Relaxed structures from a DFT study of Al on Ga's site at the antiphase boundary on (110) in GaAs (F-43m); after sliding sideways from the ideal structure

They can include metastable forms, forms that only their symmetry keeps from distorting, and reference structures, such as a clean host or a free molecule. Many lattices were held, and may come from another functional. Learned potentials proposed many of the starting structures, and made any amorphous part.

The perfect crystal (GaAs), relaxed in r2SCAN with the lattice free:
{"group": "F-43m", "cell": {"a": 5.672}, "sites": [["As", "4c", 0.25, 0.25, 0.25], ["Ga", "4a", 0, 0, 0]]}

A periodic cell with the fault and no guest (GaAs), relaxed in r2SCAN:
{"group": "Pmma", "cell": {"a": 36.183, "b": 4.011, "c": 5.672}, "sites": [["As", "2f", 0.25, 0.5, 0.097], ["As", "4i", 0.0841, 0, 0.5945], ["As", "4i", 0.1947, 0, 0.5973], ["As", "4j", 0.0291, 0.5, 0.1112], ["As", "4j", 0.1387, 0.5, 0.0973], ["Ga", "2e", 0.25, 0, 0.3471], ["Ga", "4i", 0.0262, 0, 0.3678], ["Ga", "4i", 0.1395, 0, 0.3472], ["Ga", "4j", 0.0835, 0.5, 0.8432], ["Ga", "4j", 0.1944, 0.5, 0.8471]]}

A periodic cell with the fault and a point defect at one site (1 Al, 108 As and 107 Ga atoms), relaxed in r2SCAN:
216
Lattice="0 11.3437 0 -12.0318 0 0 0 0 36.1827" pbc="T T T"
As -8.021 4.413 0.949
As -4.01 4.413 0.948
As 0 4.414 0.95
As -8.021 10.085 0.949
As -4.01 10.085 0.948
As 0 10.085 0.944
Ga -10.026 2.996 0.961
Ga -6.016 2.996 0.962
Ga -2.005 2.996 0.961
Ga -10.026 8.668 0.962
Ga -6.016 8.668 0.961
Ga -2.006 8.667 0.961
Ga -8.022 0.158 2.948
Ga -4.011 0.158 2.947
Ga 0 0.159 2.939
Ga -8.021 5.833 2.946
Ga -4.011 5.832 2.946
Ga 0 5.831 2.949
As -10.026 1.577 2.974
As -6.016 1.576 2.975
As -2.006 1.576 2.974
As -10.026 7.249 2.977
As -6.016 7.25 2.974
As -2.005 7.249 2.975
As -8.018 4.433 4.95
As -0.001 10.098 4.941
Ga -10.021 3.024 4.971
Ga -6.017 3.015 4.976
Ga -2.011 3.025 4.971
As -4.015 4.432 4.951
As 0 4.429 4.952
Ga -10.024 8.686 4.98
Ga -6.016 8.686 4.978
Ga -2.009 8.685 4.979
As -8.021 10.099 4.952
As -4.011 10.1 4.952
As -10.013 1.509 6.942
As -6.016 1.496 6.946
As -2.021 1.509 6.941
As -10.027 7.169 6.95
As -6.017 7.168 6.947
As -2.005 7.169 6.95
Al -0.002 0.084 6.997
Ga -8.017 0.036 7.053
Ga -4.016 0.035 7.053
Ga -8.023 5.712 7.052
Ga -4.01 5.713 7.052
Ga 0 5.713 7.051
Ga -8.021 4.213 8.945
Ga -4.011 4.211 8.945
Ga 0 4.215 8.946
Ga -8.026 9.879 8.947
Ga -4.007 9.879 8.947
Ga -0.001 9.895 8.922
As -6.017 2.755 9.049
As -10.027 2.758 9.054
As -2.004 2.757 9.054
As -10.032 8.427 9.056
As -6.016 8.428 9.05
As -2.002 8.426 9.056
Ga -10.032 1.231 11.021
Ga -6.016 1.234 11.018
Ga -2.001 1.23 11.021
As -8.02 5.495 11.044
As -4.011 5.493 11.043
As 0 5.496 11.044
Ga -10.025 6.905 11.018
Ga -6.015 6.906 11.018
Ga -2.007 6.905 11.019
As -8.022 11.168 11.042
As -4.011 11.168 11.042
As 0 11.159 11.04
As -10.027 2.675 13.019
As -6.017 2.674 13.019
As -2.005 2.675 13.019
Ga -8.021 4.091 13.046
Ga -4.012 4.091 13.047
Ga 0 4.092 13.046
As -10.027 8.347 13.018
As -6.016 8.348 13.018
As -2.006 8.347 13.02
Ga -8.022 9.765 13.045
Ga -4.011 9.765 13.045
Ga -0.001 9.765 13.046
Ga -10.028 1.256 15.033
Ga -6.016 1.255 15.032
Ga -2.005 1.256 15.033
As -8.022 5.511 15.044
As -4.011 5.51 15.045
As -0.001 5.511 15.044
Ga -10.027 6.928 15.032
Ga -6.016 6.928 15.031
Ga -2.006 6.928 15.033
As -8.022 11.182 15.044
As -4.011 11.183 15.045
As 0 11.182 15.046
As -10.027 2.674 17.044
As -6.017 2.674 17.043
As -2.006 2.674 17.044
Ga -8.022 4.092 17.043
Ga -4.011 4.092 17.044
Ga 0 4.093 17.043
As -10.027 8.345 17.044
As -6.016 8.346 17.043
As -2.006 8.346 17.045
Ga -8.022 9.764 17.043
Ga -4.011 9.764 17.043
Ga -0.001 9.764 17.044
As -8.021 5.511 19.043
As -4.011 5.511 19.043
As 0 5.51 19.043
As -8.022 11.182 19.043
As -4.011 11.183 19.043
As 0 11.182 19.044
Ga -10.027 1.256 19.055
Ga -6.016 1.256 19.054
Ga -2.005 1.256 19.055
Ga -10.027 6.928 19.055
Ga -6.016 6.928 19.053
Ga -2.006 6.928 19.055
Ga -8.021 4.093 21.041
Ga -4.011 4.093 21.041
Ga 0 4.092 21.041
Ga -8.021 9.765 21.041
Ga -4.011 9.765 21.041
Ga 0 9.764 21.041
As -10.026 2.675 21.068
As -6.016 2.675 21.068
As -2.006 2.675 21.068
As -10.026 8.347 21.068
As -6.016 8.347 21.068
As -2.006 8.347 21.068
As -8.021 5.496 23.044
As -4.011 5.496 23.044
As 0 5.496 23.044
As -8.021 11.167 23.044
As -4.011 11.167 23.044
As 0 11.168 23.044
Ga -10.027 1.235 23.068
Ga -6.016 1.235 23.068
Ga -2.006 1.235 23.068
Ga -10.026 6.907 23.068
Ga -6.016 6.907 23.068
Ga -2.006 6.907 23.068
As -10.026 2.756 25.036
As -6.016 2.756 25.036
As -2.006 2.756 25.036
As -10.026 8.428 25.036
As -6.016 8.428 25.036
As -2.006 8.428 25.036
Ga -8.021 4.212 25.142
Ga -4.011 4.212 25.142
Ga 0 4.211 25.141
Ga -8.021 9.884 25.142
Ga -4.011 9.884 25.142
Ga 0 9.883 25.141
Ga -8.021 0.041 27.033
Ga -4.011 0.041 27.033
Ga 0 0.041 27.032
Ga -8.021 5.713 27.033
Ga -4.011 5.713 27.033
Ga 0 5.712 27.033
As -10.026 1.497 27.139
As -6.016 1.497 27.139
As -2.005 1.497 27.139
As -10.026 7.168 27.139
As -6.016 7.169 27.139
As -2.005 7.168 27.139
Ga -10.026 3.018 29.106
Ga -6.016 3.017 29.107
Ga -2.005 3.018 29.106
As -8.021 4.428 29.131
As -4.011 4.428 29.131
As 0 4.428 29.131
Ga -10.026 8.689 29.107
Ga -6.016 8.689 29.107
Ga -2.005 8.689 29.107
As -8.021 10.1 29.131
As -4.011 10.1 29.131
As 0 10.1 29.13
Ga -8.021 0.16 31.134
Ga -4.01 0.16 31.134
Ga 0 0.16 31.132
As -10.026 1.577 31.107
As -6.016 1.577 31.107
As -2.005 1.577 31.107
Ga -8.021 5.831 31.134
Ga -4.01 5.831 31.134
Ga 0 5.832 31.133
As -10.026 7.249 31.107
As -6.016 7.249 31.107
As -2.005 7.249 31.107
Ga -10.026 2.997 33.12
Ga -6.016 2.996 33.12
Ga -2.005 2.997 33.12
As -8.021 4.414 33.132
As -4.011 4.413 33.132
As 0 4.414 33.132
Ga -10.026 8.668 33.121
Ga -6.016 8.668 33.121
Ga -2.005 8.668 33.12
As -8.021 10.085 33.133
As -4.011 10.085 33.132
As 0 10.086 33.131
Ga -8.021 0.16 35.132
Ga -4.01 0.16 35.131
Ga 0 0.161 35.129
As -10.026 1.579 35.131
As -6.016 1.578 35.132
As -2.005 1.579 35.131
Ga -8.021 5.832 35.132
Ga -4.01 5.831 35.132
Ga 0 5.832 35.132
As -10.026 7.25 35.133
As -6.016 7.25 35.132
As -2.005 7.25 35.132

A periodic cell with the fault and a point defect at one site (1 Al, 108 As and 107 Ga atoms), relaxed in r2SCAN:
216
Lattice="0 11.3437 0 -12.0318 0 0 0 0 36.1827" pbc="T T T"
As -4.011 4.415 0.95
As -4.011 10.087 0.949
As -0.001 10.087 0.948
Ga -10.027 2.997 0.963
Ga -6.016 2.996 0.963
Ga -2.006 2.998 0.963
As -8.021 4.415 0.951
As -0.001 4.415 0.951
Ga -10.028 8.669 0.963
Ga -6.016 8.67 0.963
Ga -2.006 8.669 0.962
As -8.023 10.086 0.95
Ga -8.022 0.158 2.949
Ga -4.01 0.16 2.949
Ga 0 0.158 2.947
Ga -4.01 5.832 2.949
As -10.027 1.578 2.979
As -6.016 1.576 2.976
As -2.005 1.579 2.977
Ga -8.02 5.833 2.95
Ga -0.002 5.833 2.95
As -10.026 7.249 2.976
As -6.015 7.25 2.975
As -2.006 7.251 2.975
Al -10.026 3.015 4.976
Ga -6.016 3.018 4.978
Ga -2.007 3.02 4.978
As -12.028 4.425 4.95
As -8.024 4.425 4.95
As -4.012 4.428 4.952
Ga -10.028 8.688 4.978
Ga -6.016 8.689 4.977
Ga -2.005 8.689 4.977
As -8.022 10.099 4.952
As -4.01 10.101 4.953
As 0 10.101 4.953
As -10.027 1.498 6.945
As -6.017 1.495 6.944
As -2.005 1.496 6.944
As -10.026 7.167 6.945
As -6.016 7.168 6.945
As -2.006 7.168 6.945
Ga -8.02 5.712 7.049
Ga -0.002 5.712 7.05
Ga -8.023 0.038 7.051
Ga -4.011 0.04 7.051
Ga 0 0.038 7.053
Ga -4.011 5.712 7.05
Ga -8.022 4.212 8.942
Ga -4.012 4.211 8.942
Ga -0.002 4.212 8.943
Ga -8.022 9.881 8.942
Ga -4.012 9.883 8.942
Ga -0.003 9.882 8.944
As -10.028 2.757 9.05
As -6.018 2.755 9.048
As -2.007 2.755 9.048
As -10.029 8.427 9.048
As -6.016 8.426 9.049
As -2.007 8.425 9.049
Ga -10.029 1.235 11.016
Ga -6.018 1.234 11.016
Ga -2.007 1.235 11.017
As -8.023 5.495 11.041
As -4.012 5.494 11.041
As -0.002 5.495 11.042
Ga -10.029 6.906 11.016
Ga -6.017 6.905 11.016
Ga -2.008 6.906 11.018
As -8.024 11.167 11.04
As -4.012 11.166 11.041
As -0.002 11.167 11.041
As -10.028 2.674 13.018
As -6.018 2.674 13.017
As -2.007 2.674 13.018
Ga -8.023 4.092 13.044
Ga -4.013 4.091 13.044
Ga -0.002 4.092 13.044
As -10.028 8.346 13.017
As -6.018 8.346 13.017
As -2.007 8.346 13.018
Ga -8.023 9.764 13.043
Ga -4.012 9.764 13.044
Ga -0.002 9.764 13.043
Ga -10.028 1.255 15.031
Ga -6.017 1.254 15.03
Ga -2.006 1.255 15.032
As -8.023 5.509 15.043
As -4.012 5.509 15.043
As -0.001 5.509 15.044
Ga -10.028 6.927 15.031
Ga -6.017 6.927 15.03
Ga -2.006 6.927 15.032
As -8.023 11.181 15.042
As -4.012 11.181 15.043
As -0.001 11.181 15.043
As -10.027 2.672 17.043
As -6.017 2.673 17.041
As -2.006 2.672 17.043
Ga -8.022 4.091 17.042
Ga -4.011 4.091 17.042
Ga -0.001 4.091 17.043
As -10.027 8.344 17.043
As -6.017 8.345 17.041
As -2.006 8.344 17.043
Ga -8.022 9.763 17.042
Ga -4.011 9.763 17.042
Ga -0.001 9.763 17.043
As -8.021 5.51 19.042
As -4.011 5.51 19.042
As -0.001 5.509 19.042
As -8.022 11.182 19.041
As -4.011 11.182 19.042
As -0.001 11.181 19.042
Ga -10.027 1.255 19.055
Ga -6.016 1.256 19.053
Ga -2.006 1.255 19.055
Ga -10.027 6.927 19.055
Ga -6.016 6.928 19.053
Ga -2.006 6.927 19.055
Ga -8.021 4.093 21.041
Ga -4.011 4.092 21.04
Ga 0 4.092 21.041
Ga -8.021 9.765 21.04
Ga -4.011 9.764 21.041
Ga 0 9.764 21.041
As -10.026 2.675 21.067
As -6.016 2.674 21.067
As -2.006 2.675 21.067
As -10.026 8.347 21.067
As -6.016 8.346 21.067
As -2.006 8.347 21.067
As -8.021 5.496 23.043
As -4.011 5.496 23.043
As 0 5.496 23.043
As -8.021 11.168 23.043
As -4.011 11.168 23.043
As 0 11.168 23.043
Ga -10.026 1.236 23.069
Ga -6.016 1.235 23.068
Ga -2.006 1.235 23.068
Ga -10.026 6.907 23.068
Ga -6.016 6.907 23.068
Ga -2.006 6.907 23.068
As -10.026 2.757 25.036
As -6.016 2.757 25.035
As -2.006 2.757 25.036
As -10.026 8.429 25.036
As -6.016 8.429 25.035
As -2.006 8.429 25.036
Ga -8.021 4.213 25.142
Ga -4.011 4.213 25.142
Ga 0 4.212 25.142
Ga -8.021 9.885 25.142
Ga -4.011 9.885 25.142
Ga 0 9.884 25.141
Ga -8.021 0.042 27.034
Ga -4.011 0.042 27.034
Ga 0 0.042 27.033
Ga -8.021 5.714 27.034
Ga -4.011 5.714 27.034
Ga 0 5.714 27.033
As -10.027 1.498 27.14
As -6.016 1.498 27.14
As -2.005 1.498 27.14
As -10.027 7.17 27.14
As -6.016 7.17 27.14
As -2.005 7.17 27.14
Ga -10.027 3.019 29.108
Ga -6.016 3.019 29.107
Ga -2.006 3.02 29.107
As -8.021 4.431 29.132
As -4.011 4.43 29.132
As 0 4.43 29.132
Ga -10.027 8.692 29.107
Ga -6.016 8.691 29.107
Ga -2.006 8.691 29.107
As -8.021 10.103 29.132
As -4.011 10.102 29.132
As 0 10.102 29.131
Ga -8.022 0.162 31.135
Ga -4.011 0.161 31.135
Ga -0.001 0.162 31.134
As -10.027 1.58 31.109
As -6.016 1.579 31.108
As -2.006 1.58 31.108
Ga -8.022 5.834 31.135
Ga -4.011 5.834 31.135
Ga 0 5.834 31.134
As -10.027 7.252 31.108
As -6.016 7.251 31.108
As -2.006 7.251 31.108
Ga -10.027 2.999 33.122
Ga -6.016 2.998 33.122
Ga -2.006 2.999 33.121
As -8.021 4.416 33.134
As -4.011 4.416 33.133
As -0.001 4.416 33.133
Ga -10.027 8.671 33.122
Ga -6.017 8.669 33.122
Ga -2.006 8.67 33.121
As -8.022 10.088 33.134
As -4.011 10.087 33.134
As -0.001 10.088 33.133
Ga -8.022 0.162 35.134
Ga -4.011 0.162 35.133
Ga -0.001 0.163 35.133
As -10.027 1.58 35.134
As -6.016 1.58 35.133
As -2.006 1.581 35.133
Ga -8.022 5.833 35.134
Ga -4.011 5.834 35.133
Ga 0 5.833 35.133
As -10.027 7.252 35.133
As -6.017 7.252 35.134
As -2.006 7.252 35.133

A periodic cell with the fault and a point defect at one site (1 Al, 108 As and 107 Ga atoms), relaxed in r2SCAN:
216
Lattice="0 11.3437 0 -12.0318 0 0 0 0 36.1827" pbc="T T T"
As -8.021 4.413 0.949
As -4.012 4.412 0.949
Ga -10.025 2.996 0.962
Ga -6.017 2.994 0.962
Ga -2.007 2.996 0.962
As 0 4.413 0.95
Ga -10.028 8.667 0.961
Ga -6.016 8.667 0.962
Ga -2.005 8.666 0.961
As -8.022 10.084 0.951
As -4.011 10.085 0.951
As -0.001 10.088 0.954
Ga -8.022 0.16 2.949
Ga -4.012 0.161 2.949
Ga -8.023 5.83 2.948
Ga -4.011 5.83 2.948
Ga -0.001 5.831 2.949
Al -0.001 0.161 2.951
As -10.029 1.576 2.976
As -6.017 1.576 2.976
As -2.004 1.576 2.976
As -10.027 7.248 2.976
As -6.017 7.248 2.976
As -2.006 7.248 2.976
As -0.002 10.099 4.95
Ga -10.025 3.019 4.976
Ga -6.017 3.016 4.977
Ga -2.008 3.019 4.977
As -8.021 4.43 4.953
As -4.012 4.429 4.952
As 0 4.428 4.952
Ga -10.028 8.688 4.978
Ga -6.016 8.689 4.976
Ga -2.006 8.687 4.979
As -8.022 10.099 4.952
As -4.011 10.1 4.952
As -10.027 1.498 6.944
As -6.017 1.496 6.945
As -2.006 1.497 6.944
As -10.027 7.169 6.944
As -6.017 7.169 6.945
As -2.006 7.168 6.946
Ga -8.022 0.041 7.05
Ga -4.011 0.041 7.05
Ga 0 0.039 7.052
Ga -8.022 5.713 7.051
Ga -4.012 5.713 7.05
Ga -0.001 5.712 7.05
Ga -8.021 4.213 8.942
Ga -4.011 4.213 8.942
Ga 0 4.213 8.943
Ga -8.022 9.885 8.942
Ga -4.011 9.885 8.943
Ga -0.001 9.885 8.945
As -10.027 2.756 9.048
As -6.016 2.757 9.048
As -2.006 2.756 9.048
As -10.027 8.428 9.048
As -6.016 8.428 9.048
As -2.006 8.429 9.049
Ga -10.027 1.237 11.016
Ga -6.016 1.236 11.016
Ga -2.006 1.237 11.016
As -8.022 5.497 11.04
As -4.01 5.497 11.041
As 0 5.497 11.04
Ga -10.027 6.909 11.016
Ga -6.016 6.908 11.016
Ga -2.005 6.909 11.017
As -8.022 11.169 11.04
As -4.011 11.169 11.041
As 0 11.17 11.041
As -10.026 2.677 13.017
As -6.016 2.677 13.016
As -2.005 2.677 13.017
Ga -8.021 4.095 13.044
Ga -4.011 4.095 13.044
Ga 0 4.095 13.044
As -10.027 8.349 13.017
As -6.016 8.349 13.017
As -2.005 8.349 13.018
Ga -8.021 9.766 13.044
Ga -4.011 9.766 13.044
Ga 0 9.767 13.044
Ga -10.026 1.258 15.031
Ga -6.016 1.258 15.03
Ga -2.005 1.258 15.031
As -8.021 5.513 15.042
As -4.01 5.513 15.043
As 0 5.512 15.043
Ga -10.026 6.93 15.031
Ga -6.016 6.93 15.03
Ga -2.005 6.93 15.031
As -8.021 11.184 15.042
As -4.01 11.184 15.043
As 0 11.184 15.043
As -10.026 2.675 17.043
As -6.015 2.676 17.041
As -2.005 2.675 17.043
Ga -8.021 4.094 17.042
Ga -4.01 4.094 17.042
Ga 0.001 4.094 17.042
As -10.026 8.347 17.043
As -6.015 8.348 17.041
As -2.005 8.347 17.043
Ga -8.021 9.766 17.042
Ga -4.01 9.766 17.042
Ga 0 9.766 17.042
As -8.021 5.512 19.042
As -4.01 5.512 19.042
As 0.001 5.512 19.042
As -8.021 11.184 19.042
As -4.01 11.184 19.042
As 0.001 11.184 19.042
Ga -10.026 1.257 19.054
Ga -6.015 1.258 19.052
Ga -2.005 1.257 19.054
Ga -10.026 6.929 19.054
Ga -6.015 6.93 19.052
Ga -2.005 6.929 19.054
Ga -8.02 4.094 21.04
Ga -4.01 4.094 21.04
Ga 0.001 4.094 21.04
Ga -8.02 9.766 21.04
Ga -4.01 9.766 21.04
Ga 0.001 9.766 21.04
As -10.026 2.676 21.067
As -6.015 2.676 21.067
As -2.005 2.676 21.067
As -10.026 8.348 21.067
As -6.015 8.348 21.067
As -2.005 8.348 21.067
As -8.021 5.496 23.043
As -4.01 5.496 23.043
As 0.001 5.496 23.043
As -8.021 11.168 23.043
As -4.01 11.168 23.043
As 0.001 11.168 23.043
Ga -10.026 1.236 23.068
Ga -6.015 1.235 23.067
Ga -2.005 1.236 23.067
Ga -10.026 6.908 23.068
Ga -6.015 6.907 23.067
Ga -2.005 6.907 23.068
As -10.025 2.755 25.036
As -6.015 2.755 25.035
As -2.005 2.755 25.036
As -10.025 8.427 25.036
As -6.015 8.427 25.035
As -2.005 8.427 25.036
Ga -8.02 4.212 25.141
Ga -4.01 4.212 25.141
Ga 0.001 4.211 25.141
Ga -8.02 9.884 25.141
Ga -4.01 9.884 25.141
Ga 0.001 9.883 25.141
Ga -8.021 0.04 27.034
Ga -4.01 0.039 27.034
Ga 0 0.039 27.033
Ga -8.021 5.711 27.034
Ga -4.01 5.712 27.034
Ga 0 5.711 27.033
As -10.026 1.495 27.139
As -6.015 1.496 27.139
As -2.005 1.495 27.139
As -10.026 7.167 27.139
As -6.015 7.168 27.139
As -2.005 7.167 27.139
Ga -10.026 3.016 29.107
Ga -6.016 3.015 29.107
Ga -2.005 3.016 29.107
As -8.021 4.427 29.131
As -4.01 4.427 29.131
As 0 4.427 29.131
Ga -10.026 8.688 29.107
Ga -6.016 8.687 29.107
Ga -2.005 8.688 29.107
As -8.021 10.099 29.132
As -4.01 10.099 29.131
As 0 10.098 29.131
Ga -8.021 0.158 31.135
Ga -4.01 0.158 31.134
Ga 0 0.158 31.134
As -10.026 1.575 31.108
As -6.016 1.575 31.107
As -2.005 1.575 31.107
Ga -8.021 5.829 31.134
Ga -4.01 5.829 31.134
Ga 0 5.83 31.134
As -10.026 7.247 31.108
As -6.016 7.247 31.108
As -2.005 7.247 31.108
Ga -10.026 2.995 33.121
Ga -6.016 2.994 33.121
Ga -2.005 2.995 33.121
As -8.021 4.412 33.133
As -4.01 4.411 33.133
As 0 4.412 33.133
Ga -10.027 8.667 33.121
Ga -6.016 8.666 33.121
Ga -2.006 8.667 33.121
As -8.021 10.084 33.134
As -4.011 10.084 33.133
As 0 10.084 33.133
Ga -8.022 0.159 35.133
Ga -4.011 0.159 35.133
Ga 0 0.157 35.132
As -10.027 1.577 35.134
As -6.016 1.577 35.133
As -2.005 1.577 35.133
Ga -8.022 5.831 35.132
Ga -4.011 5.831 35.132
Ga -0.001 5.831 35.133
As -10.027 7.249 35.134
As -6.016 7.249 35.133
As -2.006 7.249 35.132

A periodic cell with the fault and a point defect at one site (1 Al, 108 As and 107 Ga atoms), relaxed in r2SCAN:
216
Lattice="0 11.3437 0 -12.0318 0 0 0 0 36.1827" pbc="T T T"
Al -10.027 2.994 0.963
Ga -6.017 2.996 0.963
Ga -2.007 2.996 0.962
As -12.031 4.41 0.95
As -8.025 4.41 0.951
As -4.012 4.411 0.95
Ga -10.028 8.666 0.963
Ga -6.018 8.666 0.963
Ga -2.006 8.667 0.962
As -8.023 10.084 0.95
As -4.012 10.084 0.95
As -0.002 10.085 0.951
Ga -4.012 0.157 2.949
Ga -8.022 5.829 2.949
Ga -4.012 5.828 2.95
Ga -0.003 5.83 2.949
Ga -8.024 0.156 2.951
Ga -0.001 0.157 2.952
As -10.028 1.577 2.976
As -6.018 1.574 2.976
As -2.007 1.575 2.976
As -10.028 7.246 2.976
As -6.017 7.246 2.976
As -2.007 7.247 2.976
Ga -10.028 3.015 4.98
Ga -6.018 3.014 4.977
Ga -2.007 3.015 4.978
As -8.022 4.426 4.953
As -4.013 4.425 4.953
As -0.002 4.426 4.953
Ga -10.028 8.687 4.977
Ga -6.017 8.685 4.977
Ga -2.007 8.686 4.978
As -8.022 10.096 4.953
As -4.013 10.097 4.952
As -0.003 10.097 4.953
As -10.028 1.494 6.946
As -6.017 1.493 6.945
As -2.007 1.494 6.945
As -10.028 7.166 6.945
As -6.017 7.165 6.945
As -2.007 7.166 6.945
Ga -8.023 0.038 7.051
Ga -4.012 0.038 7.051
Ga -0.002 0.037 7.051
Ga -8.023 5.71 7.051
Ga -4.012 5.709 7.051
Ga -0.002 5.71 7.051
Ga -8.022 4.209 8.943
Ga -4.012 4.209 8.943
Ga -0.001 4.21 8.943
Ga -8.022 9.881 8.943
Ga -4.012 9.881 8.943
Ga -0.001 9.881 8.944
As -10.028 2.754 9.049
As -6.017 2.753 9.049
As -2.007 2.753 9.049
As -10.028 8.425 9.049
As -6.017 8.425 9.049
As -2.007 8.425 9.049
Ga -10.027 1.233 11.017
Ga -6.017 1.233 11.017
Ga -2.006 1.233 11.017
As -8.022 5.494 11.041
As -4.011 5.494 11.041
As -0.001 5.494 11.041
Ga -10.027 6.906 11.017
Ga -6.017 6.905 11.017
Ga -2.006 6.906 11.017
As -8.022 11.166 11.041
As -4.011 11.166 11.041
As -0.001 11.166 11.041
As -10.027 2.674 13.017
As -6.016 2.674 13.017
As -2.006 2.675 13.017
Ga -8.022 4.092 13.044
Ga -4.011 4.092 13.044
Ga -0.001 4.093 13.044
As -10.027 8.346 13.018
As -6.017 8.346 13.017
As -2.006 8.346 13.017
Ga -8.022 9.764 13.045
Ga -4.011 9.764 13.044
Ga -0.001 9.764 13.044
Ga -10.027 1.257 15.032
Ga -6.016 1.256 15.031
Ga -2.006 1.257 15.032
As -8.022 5.511 15.043
As -4.011 5.511 15.042
As 0 5.511 15.043
Ga -10.027 6.929 15.032
Ga -6.016 6.928 15.031
Ga -2.006 6.929 15.032
As -8.022 11.183 15.043
As -4.011 11.183 15.043
As 0 11.183 15.043
As -10.027 2.675 17.043
As -6.016 2.676 17.041
As -2.005 2.675 17.043
Ga -8.022 4.094 17.043
Ga -4.01 4.094 17.043
Ga 0 4.094 17.043
As -10.027 8.347 17.043
As -6.016 8.347 17.041
As -2.005 8.347 17.043
Ga -8.022 9.765 17.043
Ga -4.01 9.766 17.043
Ga 0 9.766 17.043
As -8.021 5.513 19.042
As -4.01 5.513 19.042
As 0 5.513 19.042
As -8.021 11.185 19.042
As -4.01 11.185 19.042
As 0 11.185 19.042
Ga -10.026 1.258 19.055
Ga -6.016 1.259 19.053
Ga -2.005 1.258 19.055
Ga -10.026 6.93 19.055
Ga -6.016 6.931 19.053
Ga -2.005 6.93 19.055
Ga -8.02 4.096 21.04
Ga -4.01 4.096 21.04
Ga 0.001 4.096 21.04
Ga -8.02 9.768 21.04
Ga -4.01 9.768 21.041
Ga 0.001 9.768 21.04
As -10.026 2.679 21.067
As -6.015 2.678 21.067
As -2.005 2.679 21.067
As -6.015 8.35 21.067
As -10.026 8.35 21.067
As -2.005 8.35 21.067
As -8.02 5.499 23.043
As -4.009 5.499 23.043
As 0.001 5.5 23.043
As -8.02 11.171 23.043
As -4.01 11.171 23.043
As 0.001 11.171 23.043
Ga -10.025 1.239 23.068
Ga -6.015 1.238 23.068
Ga -2.004 1.239 23.068
Ga -10.025 6.911 23.068
Ga -6.015 6.91 23.068
Ga -2.004 6.911 23.068
As -10.025 2.76 25.036
As -6.015 2.76 25.036
As -2.004 2.76 25.036
As -10.025 8.432 25.036
As -6.015 8.431 25.036
As -2.005 8.432 25.036
Ga -8.02 4.216 25.142
Ga -4.01 4.216 25.142
Ga 0.001 4.216 25.141
Ga -8.02 9.888 25.142
Ga -4.01 9.888 25.142
Ga 0.001 9.887 25.141
Ga -8.02 0.044 27.034
Ga -4.01 0.044 27.034
Ga 0.001 0.044 27.033
Ga -8.02 5.716 27.034
Ga -4.01 5.716 27.034
Ga 0.001 5.716 27.033
As -10.026 1.5 27.139
As -6.015 1.5 27.139
As -2.004 1.5 27.139
As -10.026 7.172 27.14
As -6.015 7.172 27.139
As -2.005 7.172 27.14
Ga -10.026 3.021 29.107
Ga -6.015 3.02 29.108
Ga -2.005 3.02 29.108
As -8.02 4.432 29.131
As -4.01 4.431 29.131
As 0 4.432 29.131
Ga -10.026 8.692 29.108
Ga -6.015 8.692 29.108
Ga -2.005 8.692 29.108
As -8.021 10.103 29.132
As -4.01 10.103 29.132
As 0 10.104 29.131
Ga -8.022 0.161 31.135
Ga -4.011 0.161 31.135
Ga 0 0.162 31.135
As -10.027 1.579 31.106
As -6.016 1.579 31.108
As -2.006 1.579 31.107
Ga -8.022 5.833 31.135
Ga -4.01 5.833 31.135
Ga 0 5.833 31.135
As -6.016 7.25 31.108
As -10.027 7.251 31.108
As -2.006 7.251 31.108
Ga -10.027 2.996 33.12
Ga -6.017 2.996 33.122
Ga -2.006 2.997 33.122
As -8.022 4.414 33.134
As -4.011 4.413 33.133
As -0.001 4.415 33.133
Ga -10.027 8.669 33.122
Ga -6.016 8.667 33.122
Ga -2.006 8.669 33.121
As -8.021 10.085 33.133
As -4.012 10.086 33.133
As -0.001 10.086 33.133
Ga -8.023 0.158 35.132
Ga -4.012 0.159 35.133
Ga -0.001 0.159 35.131
As -10.028 1.58 35.135
As -6.017 1.577 35.134
As -2.006 1.578 35.133
Ga -8.021 5.832 35.134
Ga -4.011 5.83 35.133
Ga -0.003 5.832 35.134
As -10.028 7.249 35.133
As -6.016 7.25 35.133
As -2.007 7.25 35.133
